Relaxed structures: GaAs/In0.5Ga0.5As0.0625P0.9375 on GaAs(001)

Each layer is strained to the substrate's lattice, and an alloy is one quasirandom cell.

A superlattice of the two layers (As26Ga36In12P22), relaxed in r2SCAN:
96
Lattice="7.9917 0 0 0 7.9917 0 0 0 34.0214" pbc="T T T"
Ga 0.017 0.019 0.693
Ga 3.978 0.018 0.702
Ga 0.006 3.985 0.714
Ga 3.989 3.983 0.747
As 1.995 0.004 2.131
As 5.996 0.024 2.097
As 1.99 3.996 2.146
As 6.001 3.977 2.129
Ga 1.995 1.998 3.545
Ga 5.996 1.994 3.545
Ga 1.995 5.998 3.542
Ga 5.996 6.002 3.507
As 4.004 5.997 4.938
As 7.984 5.998 4.942
As -0.001 1.995 4.955
As 3.996 1.997 4.951
Ga 3.998 3.999 6.356
Ga 7.989 3.999 6.357
Ga 3.998 7.99 6.358
Ga 7.99 7.99 6.359
As 5.995 0 7.769
As 1.998 3.998 7.769
As 5.994 3.996 7.773
As 1.996 7.99 7.765
Ga 1.996 1.994 9.179
Ga 5.996 1.995 9.181
Ga 1.996 5.998 9.178
Ga 5.996 5.997 9.18
As 0 1.994 10.599
As 3.996 1.987 10.587
As 0.001 5.997 10.595
As 3.996 6.004 10.582
Ga 0.002 3.998 12.004
Ga 3.995 3.998 11.971
Ga 3.999 7.988 12.015
Ga 7.989 7.988 12.018
As 2.018 3.997 13.394
As 5.975 4.004 13.389
As 2 7.988 13.428
As 5.993 7.981 13.44
Ga 2.015 2.011 14.818
Ga 5.979 2.021 14.808
Ga 2.014 5.978 14.827
Ga 5.977 5.966 14.849
As 4.002 2.001 16.248
As 7.989 2.079 16.178
As 0.013 5.901 16.214
As 3.982 5.985 16.283
Ga 4.018 0.014 17.676
In 7.971 0.009 17.721
Ga 0.018 3.972 17.696
Ga 3.984 3.976 17.697
P 2.004 3.913 19.049
P 5.995 3.993 18.97
P 5.871 7.987 19.103
As 2.117 0.089 19.184
In 5.954 2.04 20.568
Ga 2.037 2.088 20.568
In 2.032 5.914 20.608
In 5.945 5.946 20.573
P 0.109 2.014 21.919
P 3.885 2.121 22.045
P 7.976 5.996 22.054
P 3.998 5.878 22.179
In 0.047 0.05 23.514
In 3.957 0.041 23.515
In 0.031 3.961 23.523
Ga 3.959 3.957 23.529
P 5.884 3.885 24.88
P 5.997 0.114 24.996
P 2.105 3.991 24.996
P 2.003 7.987 25.114
Ga 5.954 2.045 26.337
In 5.959 5.954 26.342
Ga 2.032 2.03 26.355
Ga 2.041 5.952 26.37
P 7.986 2.116 27.595
P 3.997 2.009 27.717
P 0.105 5.865 27.705
P 3.897 5.984 27.829
In -0.001 0.03 29.024
Ga 3.994 0.037 29.069
Ga 0.038 3.95 29.081
Ga 3.966 3.958 29.106
P 6.003 3.99 30.344
P 5.902 0 30.423
P 1.996 3.877 30.474
As 2.08 0.113 30.56
In 5.978 2.019 31.922
In 5.975 5.969 31.914
Ga 2.01 2.062 32.003
In 2.009 5.929 31.958
P 0.076 2.013 33.38
P 3.917 2.029 33.411
P 4.004 5.973 33.488
P 7.978 5.988 33.455
